Relaxed structures: P4/nmm HfSiS(001) on Fm-3m Au(111)

3 cells of HfSiS(001) on 5 of Au(111), with [110] along [1-21]; the film is strained by +1.3% and −2.5% in the plane and +0.8% along its normal. The learned potential PET-MAD placed the film on the substrate, for up to three pairs of terminations. DFT then relaxed up to 6 Å on each side of the interface, with the rest of the substrate held and the rest of the film rigid, and the same atoms of each slab alone.

The interface (25 Au, 12 Hf, 12 S and 12 Si atoms), relaxed in r2SCAN+rVV10:
61
Lattice="0 5.0357 0 -7.2684 -2.5178 0 0 0 40.32" pbc="T T F"
Au -7.267 -0.842 7.023
Au -4.36 -0.842 7.023
Au -5.813 1.676 7.023
Au -2.906 1.676 7.023
Au -1.452 4.194 7.023
Au -5.814 -0.004 9.451
Au -2.907 -0.004 9.451
Au -4.361 2.514 9.451
Au -1.454 2.514 9.451
Au 0 5.032 9.451
Au -5.815 -1.679 11.822
Au -4.361 0.839 11.822
Au -1.454 0.839 11.822
Au -2.907 3.357 11.822
Au 0 3.357 11.822
Au -7.253 -0.834 14.154
Au -4.357 -0.842 14.189
Au -5.787 1.676 14.19
Au -2.893 1.685 14.156
Au -1.441 4.207 14.15
Au -2.913 -0.02 16.529
Au -7.243 2.512 16.529
Au -1.441 2.506 16.525
Au -5.821 -0.015 16.556
Au -4.332 2.494 16.558
S -6.256 -0.021 19.095
S -1.425 -0.021 19.081
S -3.865 2.497 19.094
Hf -3.845 -0.022 20.068
Hf -6.276 2.496 20.069
Hf -1.426 2.496 20.054
Si -5.061 -1.28 22.185
Si -5.06 1.238 22.191
Si -2.637 1.237 22.179
Si -0.215 1.237 22.186
Si -2.638 3.756 22.185
Si -0.216 3.756 22.179
Hf -6.272 -0.021 24.34
Hf -1.426 -0.021 24.34
Hf -3.849 2.497 24.34
S -3.849 -0.021 25.245
S -6.272 2.497 25.245
S -1.426 2.497 25.245
S -6.27 -0.021 27.194
S -1.425 -0.021 27.194
S -3.848 2.497 27.194
Hf -3.848 -0.022 28.101
Hf -6.271 2.496 28.101
Hf -1.425 2.496 28.101
Si -5.061 -1.277 30.228
Si -5.06 1.239 30.228
Si -2.638 1.241 30.228
Si -0.214 1.239 30.228
Si -2.637 3.757 30.228
Si -0.215 3.759 30.228
Hf -6.272 -0.017 32.344
Hf -1.426 -0.017 32.344
Hf -3.849 2.501 32.344
S -3.85 -0.015 33.332
S -6.272 2.502 33.332
S -1.427 2.502 33.332

The strained slab of P4/nmm HfSiS(001) alone (12 Hf, 12 S and 12 Si atoms), relaxed in r2SCAN+rVV10:
36
Lattice="0 5.0357 0 -7.2684 -2.5178 0 0 0 28" pbc="T T F"
S -6.272 -0.022 6.817
S -1.426 -0.023 6.817
S -3.849 2.495 6.817
Hf -3.849 -0.023 7.84
Hf -6.272 2.495 7.84
Hf -1.426 2.495 7.84
Si -5.06 -1.281 9.967
Si -5.06 1.236 9.97
Si -2.638 1.236 9.967
Si -0.215 1.236 9.97
Si -2.638 3.754 9.97
Si -0.215 3.754 9.967
Hf -6.272 -0.022 12.124
Hf -1.426 -0.023 12.124
Hf -3.849 2.495 12.124
S -3.849 -0.022 13.03
S -6.272 2.495 13.03
S -1.426 2.495 13.03
S -6.27 -0.023 14.979
S -1.425 -0.023 14.979
S -3.848 2.495 14.979
Hf -3.848 -0.024 15.886
Hf -6.27 2.494 15.886
Hf -1.425 2.494 15.886
Si -5.061 -1.278 18.013
Si -5.059 1.237 18.013
Si -2.638 1.24 18.013
Si -0.214 1.237 18.013
Si -2.637 3.755 18.013
Si -0.215 3.758 18.013
Hf -6.271 -0.018 20.129
Hf -1.426 -0.018 20.129
Hf -3.849 2.5 20.129
S -3.849 -0.017 21.117
S -6.272 2.501 21.117
S -1.427 2.501 21.117
